Relaxed surfaces of GeTa2Zr6O18 (C2/c)

Miller indices refer to the conventional cell with roughly a = 48.3 Å, b = 5.1 Å, c = 5.4 Å, beta = 100.3°. A slab's termination, or an adsorbate's site, needn't be the most stable one. Unless it was free, the lattice is the bulk crystal's, which may come from another functional.

A (51-1) slab (6 Ge, 108 O, 12 Ta and 36 Zr atoms), relaxed in r2SCAN:
162
Lattice="7.4106 0 0 -2.947 24.6224 0 0 0 26.3119" pbc="T T F"
O 1.097 19.422 7.396
O 1.514 6.688 8.049
Ge -0.831 21.813 7.981
O 6.302 3.789 8.076
O 2.232 16.865 8.149
O 2.752 3.946 8.163
Zr 4.614 4.924 8.498
O 7.103 0.896 8.646
Zr 0.66 5.039 8.597
O 5.649 9.058 8.614
O 0.797 12.02 8.633
O 2.068 9.41 8.704
O -2.297 22.741 8.68
Ta 1.565 18.545 8.809
O 6.31 6.137 8.917
O -1.249 20.237 8.909
O 4.893 16.788 9.043
O 3.543 19.097 8.98
Zr 3.971 10.201 9.063
Zr 0.007 10.309 9.138
O 4.979 14.386 9.344
O -0.237 17.655 9.317
O 3.889 6.595 9.376
O 1.126 14.768 9.415
Ta -2.128 18.655 9.418
O 4.438 1.228 9.484
O 5.621 11.433 9.456
Zr 2.75 2.443 9.617
Zr 3.054 15.794 9.573
Zr 6.326 2.329 9.705
Zr -0.793 15.585 9.684
O 0.136 22.453 9.733
O 2.102 0.429 9.765
Zr 2.083 7.583 9.785
O 0.845 3.271 9.897
O 2.68 23.562 9.945
Ta -2.85 24.038 9.86
O 3.183 11.823 9.961
O 4.532 3.743 10.068
Zr 5.631 7.571 10.223
O 0.158 8.428 10.348
Zr 1.385 12.872 10.343
O 1.385 19.965 10.327
Ta 0.901 24.112 10.263
O 1.203 5.744 10.412
O 3.905 8.886 10.57
Zr 4.853 12.88 10.739
O 2.328 17.127 10.854
O 0.552 10.918 10.974
O -0.526 13.597 10.996
O 3.099 14.131 11.067
Ge -0.029 20.936 11.079
O 6.923 1.005 11.173
O 5.161 18.643 11.292
Ge 2.981 20.612 11.312
O 2.787 2.807 11.646
O -1.161 15.996 11.61
O -2.423 23.206 11.576
O 5.349 6.061 11.698
O 6.501 3.403 11.815
Zr 1.048 4.262 11.912
O 2.091 8.015 12.12
O 1.51 21.929 12.064
O 0.691 24.583 12.076
O 4.661 11.161 12.221
Zr 4.554 4.24 12.269
O 5.877 8.486 12.303
Zr 0.432 9.369 12.376
O 2.659 19.315 12.644
O 2.776 5.205 12.664
Zr 3.821 9.3 12.709
O 1.395 13.122 12.741
O 0.075 18.033 12.68
O 5.079 13.673 12.847
Ta -1.836 17.543 12.788
Ta 1.916 17.605 12.798
Zr -0.294 14.477 12.877
O 1.355 15.615 12.877
O 3.87 16.561 12.929
Zr 6.752 1.603 13.106
O 0.297 5.741 13.099
O 2.131 10.323 13.213
Zr 3.087 14.461 13.206
O 1.073 0.449 13.435
Zr 2.722 1.587 13.435
O 3.022 24.125 13.382
O 4.76 2.391 13.465
Ta -2.435 23.081 13.514
Ta 1.317 23.144 13.524
O 1.033 2.942 13.571
Zr 6.018 6.764 13.603
O -0.348 10.859 13.648
O -0.594 22.653 13.632
O 4.233 21.371 13.668
Zr 1.997 6.695 13.936
O 3.962 7.578 14.009
Zr 5.284 11.824 14.043
O 5.178 4.903 14.091
O 0.338 8.049 14.192
O -1.209 16.103 14.236
O -2.029 18.758 14.248
Zr 1.38 11.802 14.4
O 3.338 12.661 14.497
O 4.49 10.003 14.614
O 3.589 0.068 14.702
O -0.359 13.257 14.666
O 1.904 17.48 14.735
Ge 3.911 20.075 14.999
O 1.731 22.043 15.02
O 2.916 15.059 15.139
O 6.74 1.933 15.244
Ge -0.49 19.75 15.233
O 2.955 2.467 15.316
O 1.876 5.146 15.337
O 4.564 23.559 15.457
Zr 4.986 3.184 15.573
O 5.934 7.178 15.742
O 1.225 10.32 15.9
Zr 1.043 3.192 15.969
O 2.27 7.636 15.964
Ta -1.42 16.574 16.049
O -1.904 20.722 15.985
Zr 4.208 8.493 16.089
O 5.307 12.321 16.243
O 6.656 4.241 16.351
O 1.583 12.793 16.415
O 4.212 17.124 16.367
Zr 0.345 8.481 16.527
O 0.327 15.635 16.547
Ta 2.331 16.648 16.451
Zr 3.221 0.479 16.628
Zr 3.512 13.735 16.607
O -0.655 18.234 16.579
Zr 6.785 0.27 16.739
Zr -0.321 13.622 16.695
O 5.401 14.836 16.828
O 1.302 1.296 16.896
O 4.218 4.631 16.856
O 5.95 9.47 16.936
Ta 1.609 22.032 16.894
O 4.86 1.678 16.968
O -0.281 23.031 16.995
Zr 2.421 5.755 17.174
Zr 5.868 5.863 17.249
O 3.349 21.59 17.332
O 1.999 23.899 17.269
O 3.529 9.927 17.395
O 0.731 20.45 17.402
Ta -2.084 22.142 17.503
O 0.36 6.654 17.607
O 1.778 17.945 17.632
O 1.631 4.044 17.679
O 4.189 7.006 17.698
Zr 1.768 11.025 17.715
O 2.735 15.168 17.666
Zr 5.224 11.14 17.814
O -0.324 12.118 18.149
O 3.537 12.275 18.236
O -2.751 23.822 18.163
O 0.915 9.376 18.263
Ge 0.312 18.873 18.331
O -1.616 21.265 18.916

A (311) slab (6 Ge, 108 O, 12 Ta and 36 Zr atoms), relaxed in r2SCAN with the first 68 atoms held:
162
Lattice="7.4106 0 0 -2.2048 25.26 0 0 0 26.7143" pbc="T T F"
O 3.366 2.991 11.238
Zr 2.408 14.883 11.346
O 3.364 22.039 11.312
O 7.19 2.473 11.423
O 1.533 16.882 11.403
O 4.169 5.848 11.483
Zr 5.881 14.965 11.576
Zr 1.731 1.603 11.652
O 3.443 10.72 11.745
O 0.423 14.095 11.806
O 3.874 24.946 11.825
Zr 5.204 1.685 11.882
O 2.043 19.79 11.916
O 4.246 13.577 11.99
O 0.899 23.672 12.242
O -0.666 18.674 12.442
O 2.846 8.35 12.526
O -0.731 8.851 12.477
Zr -0.045 4.396 12.567
O 3.481 0.986 12.702
O 1.664 5.632 12.746
Zr 4.905 7.45 12.719
O 0.032 11.716 12.672
Zr 3.393 4.49 12.832
O 6.59 6.301 12.755
Ta 1.135 18.339 12.763
Ta 4.789 18.358 12.815
O 5.362 3.594 12.931
O 5.43 16.432 12.91
Zr 0.916 7.55 13
O 1.052 0.152 13.135
O 4.523 20.222 13.129
Ge 3.037 21.45 13.119
O 1.662 3.116 13.227
O 2.43 14.694 13.487
O 3.041 17.658 13.579
Ge -1.149 21.62 13.595
O 4.775 22.848 13.585
Zr 3.176 10.26 13.714
O 6.073 1.378 13.805
O 6.141 14.216 13.783
Zr 0.7 13.32 13.882
Ta 4.51 24.712 13.9
O 4.06 6.094 14.043
Zr -0.813 10.36 13.995
O 4.913 11.508 13.959
O 2.428 12.178 13.969
O 0.612 16.824 14.012
Ta 0.752 24.731 13.951
Zr 4.138 13.414 14.147
O 4.824 8.959 14.237
O 1.247 9.46 14.188
O 2.554 24.395 14.272
O 0.989 19.398 14.472
O -0.154 4.233 14.724
Zr -1.112 16.125 14.832
O -0.155 23.28 14.798
O 3.67 3.714 14.909
O 5.424 18.124 14.889
O 0.649 7.09 14.969
Zr 5.622 2.845 15.138
Zr 2.361 16.207 15.062
O -0.077 11.962 15.231
O 2.56 0.928 15.311
O 4.313 15.337 15.292
Zr 1.685 2.927 15.368
O -1.477 21.031 15.402
O 0.726 14.819 15.476
O 0.308 17.135 7.566
Ge -0.26 18.951 7.664
O 3.414 1.324 7.912
O 6.922 1.524 7.87
O 0.338 4.732 7.96
O 5.483 18.342 8.256
Zr 5.249 0.397 8.409
O 0.025 23.901 8.45
Zr 1.392 0.38 8.494
O 2.861 17.333 8.859
O 4.725 24.477 8.892
O 6.471 7.201 9.023
O 2.856 7.479 9.037
Zr 7.056 3.362 9.112
O 5.199 4.326 9.094
O 2.802 4.992 9.075
Zr 3.476 3.121 9.178
Zr 1.02 6.194 9.223
O 3.595 10.532 9.186
Ta 0.91 16.862 9.297
O 1.529 2.366 9.466
Zr 4.49 6.343 9.544
O 1.495 15.119 9.512
Ta 4.591 17.311 9.505
O 0.629 18.876 9.525
O 2.379 24.139 9.692
O 5.169 1.78 9.805
Ge 2.039 20.138 9.938
O 0.982 10.218 10.125
O 6.006 13.292 10.139
O -0.966 16.433 10.075
O 0.856 21.587 10.108
Zr -0.68 8.93 10.324
O 1.96 0.095 10.403
Zr 2.77 9.196 10.365
O 5.999 10.803 10.449
Zr 4.221 12.017 10.381
Ta 0.46 23.342 10.376
O 0.274 4.85 10.523
O 2.262 12.849 10.459
O 4.144 15.611 10.478
Ta 4.158 23.538 10.599
O 4.789 8.172 10.722
Zr 0.251 12.191 10.69
O -1.449 23.036 10.746
O 0.955 7.694 10.785
O 4.374 18.412 10.996
O 4.924 24.658 15.718
O 3.137 10.116 15.929
Zr 3.841 5.619 16.024
O -0.697 9.638 15.992
O 3.337 20.034 15.968
Ta 5.141 19.532 16.115
O -0.052 2.199 16.236
O 3.819 12.96 16.191
O 1.83 4.96 16.255
Zr -0.129 5.793 16.333
O 5.504 7.007 16.265
Zr 1.322 8.614 16.35
O 2.132 17.715 16.311
Ta 1.428 19.728 16.338
Zr 4.772 8.88 16.39
O 5.059 1.377 16.639
O 5.497 4.518 16.575
O 3.111 7.592 16.589
O 1.031 21.482 16.606
Ge -0.151 22.932 16.777
O -1.076 16.03 16.909
O -0.492 18.931 17.023
Ta 6.912 0.499 17.21
O 2.597 2.69 17.202
Zr -0.397 11.467 17.17
O 2.564 15.444 17.249
O 1.259 24.194 17.189
Ta 3.182 0.948 17.417
O 0.498 7.278 17.528
Zr 3.073 11.616 17.492
Zr 0.617 14.689 17.536
O 1.291 12.818 17.639
O -1.107 13.484 17.621
Zr 4.447 14.448 17.602
O 1.236 10.331 17.678
O 5.032 10.609 17.691
O 4.573 18.593 17.822
O 1.231 0.477 17.855
Zr 2.701 17.43 18.22
Zr -1.157 17.413 18.305
O 1.863 19.169 18.265
O 3.815 24.728 18.459
O 3.754 13.078 18.754
O 4.581 16.286 18.845
O 0.678 16.486 18.802
O 3.784 0.674 19.148
Ge 2.147 24.118 19.051

A (110) slab (6 Ge, 108 O, 12 Ta and 36 Zr atoms), relaxed in r2SCAN:
162
Lattice="5.3697 0 0 -1.1262 23.9323 0 0 0 32.0804" pbc="T T F"
O 1.27 14.843 7.512
Ge 3.263 0.154 7.747
O 1.034 17.8 7.928
O 3.173 22.8 8.449
O -0.51 20.469 8.536
Zr 2.104 16.28 8.638
O 3.6 1.439 8.945
Zr 0.887 13.42 8.869
O 2.134 3.883 9.347
Zr -0.227 18.606 9.255
O 0.3 6.408 9.421
O -0.514 12.007 9.548
O 2.089 11.95 9.599
Ta 3.575 21.381 9.644
O 0.768 9.202 9.676
O 2.319 14.5 9.81
O 3.779 17.05 9.756
O 3.165 19.478 10.011
O -0.345 14.478 10.065
Ta 3.347 2.732 10.317
Zr 4.779 7.968 10.341
O 1.126 16.924 10.313
Zr 1.738 5.512 10.45
Zr 3.507 13.059 10.74
O 1.93 21.649 10.682
Zr 0.759 10.821 10.838
O 0.575 19.293 10.971
O 3.675 4.53 11.12
O -0.713 21.83 11.066
O 5.039 2.358 11.201
O 3.018 6.955 11.411
O 4.31 9.718 11.416
Zr 2.398 18.253 11.417
Zr -0.24 15.85 11.565
O 2.273 2.08 11.65
O 0.274 7.136 11.943
O 0.904 4.605 12.017
Ta 0.787 21.048 12.066
O -0.484 12.085 12.216
O 2.211 12.079 12.166
O 3.56 14.68 12.195
O 1.679 9.598 12.356
O 3.814 17.214 12.61
Ta 0.753 2.681 12.744
Zr 4.425 5.533 12.668
Ge 3.049 23.828 12.685
O 0.836 14.634 12.789
O 2.355 19.955 12.789
O 1.133 17.183 12.855
Zr 3.462 10.585 13.058
O 0.965 22.538 13.168
Zr 1.765 7.802 13.274
O 0.45 0.918 13.44
O -0.324 19.895 13.456
O 4.524 3.498 13.654
Zr 2.496 15.614 13.664
Zr 0.8 12.756 13.767
O 3.635 22.434 13.796
O 3.505 8.736 14.021
O 3.148 0.824 14.119
O 3.07 6.228 14.116
O 1.852 3.435 14.304
O 0.378 6.175 14.31
Zr -0.22 17.889 14.313
Ta 3.412 20.694 14.429
O 2.496 13.792 14.602
Ge 0.397 23.632 14.605
O 4.737 11.294 14.679
O 2.049 11.291 14.755
O 0.799 8.635 14.876
O 3.351 18.743 15.049
Ta 3.533 2.44 15.13
O 3.92 16.33 15.157
O 1.227 16.31 15.327
Zr 4.43 7.537 15.444
O -0.164 13.707 15.351
O 1.894 20.992 15.547
Zr 1.755 5.227 15.586
Zr 3.473 12.558 15.92
O 0.68 18.652 15.958
O -0.798 20.952 15.985
O 5.041 1.89 16.096
O 3.563 4.191 16.123
Zr 0.77 10.285 16.16
O 2.349 1.85 16.533
Zr 2.488 17.616 16.495
Zr -0.186 15.306 16.636
O 4.407 9.135 16.73
O 3.016 6.532 16.754
O 0.324 6.513 16.923
O 0.893 4.1 17.031
Ta 0.711 20.403 16.951
O 3.445 14.207 17.204
O 2.195 11.551 17.325
O -0.493 11.548 17.401
O 1.747 9.05 17.478
Ge 2.72 23.143 17.475
Ta 0.832 2.149 17.652
Zr 4.463 4.953 17.768
O 3.866 16.668 17.77
O 2.391 19.407 17.776
O 1.173 16.614 17.965
O 1.096 22.018 17.961
O 0.739 14.107 18.06
O 0.609 0.408 18.284
Zr 3.443 10.086 18.314
Zr 1.748 7.228 18.416
O -0.28 19.345 18.426
O 4.568 2.947 18.624
O 3.794 21.924 18.64
Zr 2.478 15.041 18.807
O 3.279 0.304 18.913
Zr 0.781 12.258 19.022
O 3.111 5.659 19.225
O 1.889 2.888 19.291
O 3.408 8.209 19.291
Ta 3.49 20.161 19.336
Zr -0.182 17.309 19.412
Ge 0.069 22.947 19.395
O 0.429 5.629 19.47
O 2.564 13.244 19.724
O 0.684 8.163 19.885
O 2.033 10.764 19.914
O 4.727 10.757 19.865
Ta 3.456 1.795 20.015
O 3.969 15.707 20.137
O 3.34 18.237 20.063
O 1.971 20.762 20.43
Zr 4.484 6.992 20.515
Zr 1.846 4.59 20.663
O -0.067 13.125 20.664
O 1.226 15.887 20.669
O -0.796 20.484 20.88
O 4.957 1.013 21.015
O 0.569 18.313 20.961
O 3.669 3.55 21.109
Zr 3.484 12.021 21.242
Zr 0.737 9.783 21.34
O 2.313 1.194 21.399
Zr 2.506 17.331 21.63
Zr -0.536 14.875 21.739
O 3.118 5.919 21.768
Ta 0.897 20.11 21.763
O 4.589 8.365 22.016
O 1.078 3.364 22.069
O 0.465 5.792 22.324
O 1.925 8.343 22.271
Ta 0.669 1.462 22.436
O 3.476 13.64 22.404
O 4.757 10.835 22.533
O 2.154 10.893 22.481
O 3.944 16.434 22.659
O 2.11 18.96 22.733
Zr 4.47 4.236 22.826
O 0.644 21.403 23.136
Zr 3.356 9.423 23.211
Zr 2.14 6.563 23.442
O 4.753 2.373 23.544
O 1.071 0.043 23.631
O 3.209 5.042 24.152
Ge 0.981 22.688 24.333
O 2.974 7.999 24.569

A (60-1) slab (6 Ge, 108 O, 12 Ta and 36 Zr atoms), relaxed in r2SCAN with the first 86 atoms held:
162
Lattice="5.1072 0 0 2.5536 26.5899 0 0 0 31.0774" pbc="T T F"
O 5.452 4.122 11.787
O 5.071 7.03 11.771
Ge 3.482 14.976 11.935
O 2.165 16.372 12.133
O 5.071 22.922 12.099
O 5.452 25.83 12.083
O 2.236 19.253 12.159
O 4.897 17.829 12.305
O 2.509 22.391 12.267
Zr 1.108 8.971 12.421
Zr 1.482 0.656 12.47
O 4.638 20.537 12.651
O 2.577 2.459 12.948
Ta 1.315 12.301 12.87
Zr 6.578 24.28 12.856
O 2.227 5.416 12.974
O 5.084 2.101 13.324
O 2.88 25.734 13.298
Zr 3.637 6.87 13.416
Ta 3.793 18.849 13.402
O 5.576 10.613 13.621
Zr 1.071 3.904 13.802
Zr 3.999 22.179 13.851
O 2.599 8.759 14.005
O 5.318 13.321 13.967
O 2.871 11.897 14.113
O 2.942 14.779 14.14
O 4.762 5.32 14.19
O 5.144 8.228 14.174
Ge 1.625 16.174 14.337
O 2.209 0.438 14.485
O 2.942 17.57 14.535
O 5.144 24.12 14.501
O 2.871 20.451 14.562
O 5.318 19.027 14.708
O 2.599 23.589 14.67
Zr 3.999 10.169 14.824
Zr 3.625 1.854 14.873
O 5.576 21.736 15.054
Ta 3.793 13.499 15.273
Zr 3.637 25.478 15.259
O 2.53 3.657 15.351
O 2.88 6.614 15.377
O 4.781 0.343 15.701
O 5.131 3.299 15.727
Zr 1.471 8.068 15.818
Ta 6.422 20.047 15.805
O 4.638 11.811 16.024
Zr 4.036 5.103 16.205
Zr 6.216 23.377 16.253
O 2.509 9.957 16.407
O 4.897 14.519 16.369
O 2.236 13.095 16.515
O 2.165 15.977 16.542
O 5.452 6.518 16.592
O 5.071 9.426 16.576
Ge 3.482 17.372 16.74
O 2.898 1.636 16.888
O 2.165 18.768 16.938
O 5.071 25.318 16.904
O 2.236 21.649 16.965
O 4.897 20.225 17.111
O 2.509 24.788 17.073
Zr 1.108 11.367 17.227
Zr 1.482 3.052 17.275
O 4.638 22.934 17.456
Zr 4.024 0.086 17.662
Ta 6.422 14.697 17.675
O 2.577 4.855 17.753
O 2.227 7.812 17.779
O 0.327 1.541 18.104
O 5.084 4.497 18.129
Zr 3.637 9.266 18.221
Ta 3.793 21.245 18.207
O 5.576 13.009 18.427
Zr 1.071 6.301 18.608
Zr 3.999 24.575 18.656
O 2.599 11.155 18.81
O 5.318 15.717 18.772
O 2.871 14.294 18.918
O 2.942 17.175 18.945
O 4.762 7.716 18.995
O 5.144 10.624 18.979
Ge 6.732 18.57 19.143
O 2.209 2.834 19.291
O 5.144 26.516 19.307
O 3.846 15.84 7.218
O 4.271 18.576 7.908
O 2.142 3.077 8.061
O 4.883 0.199 8.536
Ta 3.979 16.737 8.685
Zr 3.373 4.463 8.805
Zr 0.986 1.665 9.075
O 2.473 6.294 9.252
O 3.29 9.423 9.263
Zr 3.937 19.853 9.32
O 4.736 3.072 9.406
O 4.97 5.949 9.422
O 3.229 12.333 9.422
Ge 2.013 13.8 9.514
O 4.808 24.65 9.552
O 5.647 16.627 9.66
O 3.161 15.266 9.848
O 2.586 21.383 9.848
O 5.051 21.67 9.751
O 2.86 18.093 9.886
Zr 3.908 7.664 10.016
Zr 6.237 25.955 10.006
O 5.569 19.331 10.315
O 2.529 1.198 10.418
Ta 3.75 10.907 10.46
Zr 3.796 23.108 10.452
O 2.712 4.105 10.612
O 5.092 9.373 10.845
O 7.379 24.526 10.847
Zr 1.343 5.715 10.946
O 5.136 1.002 10.992
Ta 6.434 17.667 11.049
Zr 6.245 21.057 11.346
Zr 4.036 2.694 11.449
O 5.113 11.91 11.45
O 2.537 7.59 11.581
O 2.165 13.57 11.675
O 2.419 10.615 11.776
O 2.688 22.931 19.302
O 2.943 19.977 19.403
O 2.57 25.956 19.496
Zr 3.625 4.262 19.629
O 5.101 21.636 19.627
Zr 3.969 12.489 19.731
Ta 3.78 15.879 20.028
Zr 1.211 1.241 20.132
O 2.524 5.955 20.085
O 2.835 9.02 20.23
O 5.122 24.173 20.232
O 4.949 2.851 20.465
Zr 1.311 10.438 20.625
Ta 6.465 22.64 20.617
O 5.131 5.759 20.66
O 4.645 14.216 20.762
Zr 3.977 7.591 21.071
Zr 6.307 25.883 21.062
O 2.521 12.164 21.23
O 2.247 15.454 21.191
O 1.946 18.28 21.229
O 5.163 11.876 21.326
O 4.567 16.919 21.418
O 5.406 8.896 21.525
Ge 3.095 19.746 21.563
O 2.691 1.007 21.656
O 2.924 3.885 21.671
O 6.986 21.213 21.655
O 0.08 0.662 21.825
Zr 6.278 13.693 21.757
O 6.925 24.123 21.815
Zr 1.568 5.292 22.002
Zr 4.288 2.494 22.273
Ta 6.236 16.81 22.393
O 2.777 6.757 22.541
O 0.412 3.879 23.016
O 5.944 14.97 23.169
O 6.368 17.706 23.86

A (60-1) slab (10 Ge, 180 O, 20 Ta and 60 Zr atoms), relaxed in r2SCAN with the first 86 atoms held:
270
Lattice="5.1072 0 0 2.5536 26.5899 0 0 0 40.6882" pbc="T T F"
O 5.452 6.518 16.592
O 5.071 9.426 16.576
Ge 3.482 17.372 16.74
O 2.898 1.636 16.888
O 2.165 18.768 16.938
O 5.071 25.318 16.904
O 2.236 21.649 16.965
O 4.897 20.225 17.111
O 2.509 24.788 17.073
Zr 1.108 11.367 17.227
Zr 1.482 3.052 17.275
O 4.638 22.934 17.456
Zr 4.024 0.086 17.662
Ta 6.422 14.697 17.675
O 2.577 4.855 17.753
O 2.227 7.812 17.779
O 0.327 1.541 18.104
O 5.084 4.497 18.129
Zr 3.637 9.266 18.221
Ta 3.793 21.245 18.207
O 5.576 13.009 18.427
Zr 1.071 6.301 18.608
Zr 3.999 24.575 18.656
O 2.599 11.155 18.81
O 5.318 15.717 18.772
O 2.871 14.294 18.918
O 2.942 17.175 18.945
O 4.762 7.716 18.995
O 5.144 10.624 18.979
Ge 6.732 18.57 19.143
O 2.209 2.834 19.291
O 2.942 19.966 19.341
O 5.144 26.516 19.307
O 2.871 22.847 19.367
O 5.318 21.423 19.513
O 2.599 25.986 19.476
Zr 3.999 12.565 19.629
Zr 3.625 4.25 19.678
O 5.576 24.132 19.859
Zr 1.083 1.285 20.064
Ta 3.793 15.896 20.078
O 2.53 6.053 20.156
O 2.88 9.01 20.182
O 4.781 2.739 20.506
O 5.131 5.695 20.532
Zr 1.471 10.464 20.624
Ta 6.422 22.443 20.61
O 4.638 14.207 20.829
Zr 4.036 7.499 21.01
Zr 6.216 25.773 21.059
O 2.509 12.353 21.213
O 4.897 16.916 21.175
O 2.236 15.492 21.321
O 2.165 18.373 21.348
O 5.452 8.915 21.398
O 5.071 11.822 21.382
Ge 3.482 19.768 21.545
O 2.517 1.124 21.709
O 2.898 4.032 21.693
O 2.165 21.164 21.743
O 7.343 24.045 21.77
O 5.062 0.594 21.878
O 4.897 22.621 21.916
Zr 6.216 13.763 22.032
Zr 1.482 5.448 22.081
O 4.638 25.33 22.262
Zr 4.024 2.483 22.467
Ta 6.422 17.094 22.481
O 2.577 7.251 22.559
O 2.227 10.208 22.585
O 5.434 3.937 22.909
O 5.084 6.894 22.935
Zr 3.637 11.662 23.027
Ta 3.793 23.641 23.013
O 5.576 15.405 23.232
Zr 1.071 8.697 23.413
Zr 1.445 0.382 23.462
O 2.599 13.551 23.615
O 5.318 18.114 23.577
O 2.871 16.69 23.724
O 4.762 10.113 23.8
O 5.144 13.02 23.784
O 2.942 19.571 23.75
Ge 6.732 20.966 23.948
O 2.59 2.322 24.112
O 2.209 5.23 24.096
O 3.763 15.921 7.215
O 4.351 18.628 7.929
O 2.113 3.104 8.009
O 4.933 0.248 8.511
Ta 4.009 16.802 8.678
Zr 3.302 4.475 8.831
Zr 0.991 1.733 9.075
O 3.249 9.403 9.215
O 2.4 6.286 9.282
O 4.704 3.119 9.429
O 3.163 12.314 9.352
Zr 3.978 19.883 9.353
O 4.893 5.981 9.484
Ge 2.003 13.798 9.496
O 4.88 24.661 9.485
O 5.683 16.652 9.667
O 5.1 21.685 9.729
O 3.218 15.285 9.85
O 2.876 18.095 9.86
O 2.638 21.428 9.864
Zr 6.295 25.987 9.962
Zr 3.844 7.677 10.062
O 2.545 1.181 10.366
Ta 3.698 10.883 10.398
O 5.605 19.362 10.357
Zr 3.871 23.18 10.416
O 2.553 4.04 10.59
O 7.453 24.564 10.807
O 5.027 9.367 10.853
O 5.152 1.032 10.991
Zr 1.262 5.718 10.973
Ta 6.454 17.677 11.072
O 5.106 11.954 11.293
Zr 6.299 21.12 11.324
Zr 3.987 2.684 11.457
O 2.469 7.565 11.592
O 2.198 13.597 11.594
O 2.385 10.61 11.714
O 5.247 4.191 11.85
Ge 3.574 15.03 11.763
O 5.011 7.081 11.881
O 5.134 22.98 12.04
O 5.521 25.843 12.025
O 2.324 19.275 12.126
O 2.188 16.367 12.164
O 4.891 17.789 12.28
O 2.565 22.483 12.305
Zr 1.514 0.6 12.434
Zr 1.038 8.915 12.461
O 4.7 20.581 12.649
Ta 1.251 12.313 12.718
O 2.521 2.428 12.918
O 2.178 5.398 12.935
Zr 6.636 24.294 12.851
O 2.916 25.733 13.28
O 5.051 2.114 13.355
Ta 3.835 18.889 13.403
Zr 3.566 6.822 13.463
O 5.506 10.608 13.49
Zr 1.032 3.903 13.81
O 5.258 13.301 13.818
Zr 4.022 22.165 13.835
O 2.557 8.733 14.012
O 2.824 11.884 14.062
O 4.751 5.334 14.23
O 5.086 8.249 14.206
O 2.885 14.778 14.21
Ge 1.635 16.19 14.282
O 2.222 0.421 14.466
O 2.969 17.603 14.513
O 5.178 24.13 14.47
O 2.906 20.466 14.567
O 5.364 19.035 14.689
O 2.629 23.613 14.693
Zr 3.969 10.196 14.796
Zr 3.615 1.84 14.879
O 5.601 21.746 15.061
Ta 3.774 13.486 15.228
O 2.52 3.647 15.336
Zr 3.654 25.468 15.27
O 2.84 6.586 15.398
O 4.787 0.335 15.697
O 5.122 3.301 15.742
Zr 1.447 8.084 15.83
Ta 6.437 20.056 15.813
O 4.676 11.793 15.956
Zr 4.036 5.1 16.225
Zr 6.225 23.376 16.249
O 4.929 14.475 16.323
O 2.511 9.96 16.403
O 2.266 13.072 16.524
O 2.167 15.996 16.586
O 2.94 22.342 24.102
O 2.841 25.267 24.164
O 5.15 1.789 24.285
Zr 3.99 14.963 24.439
O 5.286 23.863 24.366
Zr 3.625 6.649 24.464
O 5.538 26.545 24.732
Zr 1.107 3.664 24.858
O 2.539 8.448 24.946
Ta 3.777 18.282 24.875
O 2.874 11.414 24.992
O 4.82 5.162 25.29
O 5.141 8.102 25.352
Zr 1.453 12.871 25.418
Ta 6.44 24.853 25.461
O 4.614 16.592 25.627
Zr 4.046 9.909 25.809
Zr 3.692 1.552 25.892
O 2.478 14.725 25.995
O 4.85 19.303 25.999
O 2.201 17.873 26.121
O 5.439 11.327 26.222
O 5.036 14.209 26.218
O 2.138 20.735 26.175
Ge 3.472 22.148 26.406
O 2.575 3.5 26.482
O 2.91 6.415 26.458
O 7.329 23.561 26.478
O 7.39 26.454 26.626
O 5.104 3.015 26.677
Zr 1.522 7.846 26.878
Zr 6.192 16.174 26.853
O 4.957 25.038 26.87
O 2.155 1.14 27.199
Zr 4.095 4.926 27.225
O 2.61 9.635 27.334
Ta 6.379 19.45 27.285
O 2.192 12.606 27.408
O 5.483 6.351 27.753
O 5.14 9.321 27.77
Zr 3.578 14.045 27.837
O 5.515 17.757 28.039
Ta 3.856 26.025 27.971
Zr 1.516 2.834 28.227
Zr 6.147 11.149 28.254
O 2.543 15.856 28.383
O 5.323 20.55 28.408
O 2.919 21.972 28.524
O 5.081 15.359 28.649
O 2.783 19.064 28.563
O 4.693 12.496 28.663
O 2.65 4.668 28.807
O 2.414 7.557 28.838
Ge 6.641 23.309 28.925
O 0.168 1.139 28.975
O 5.192 4.184 29.096
O 2.909 24.742 29.095
Zr 3.674 9.065 29.231
Zr 3.916 17.219 29.365
O 5.109 26.384 29.395
Ta 3.76 20.661 29.617
Zr 1.291 6.031 29.716
O 2.509 10.716 29.697
O 2.633 2.381 29.835
O 2.761 13.774 29.881
O 5.107 7.709 30.098
Ta 3.963 0.866 30.291
O 5.116 10.568 30.322
Zr 6.343 15.158 30.272
O 4.609 18.977 30.331
Zr 3.817 4.072 30.627
Zr 3.92 12.352 30.726
O 2.469 16.911 30.824
O 2.231 20.243 30.828
O 6.997 23.054 30.838
O 5.114 16.654 30.959
O 4.532 21.687 31.022
O 2.768 5.768 31.204
O 5.334 13.677 31.203
Ge 3.104 24.541 31.192
O 2.957 8.63 31.259
Zr 6.236 18.456 31.335
O 7.051 26.024 31.336
O 5.261 5.462 31.407
O 4.411 2.346 31.473
Zr 1.563 10.016 31.613
Zr 4.359 7.274 31.858
Ta 6.205 21.537 32.01
O 2.727 11.501 32.177
O 5.548 8.645 32.679
O 5.863 19.71 32.759
O 6.452 22.418 33.473
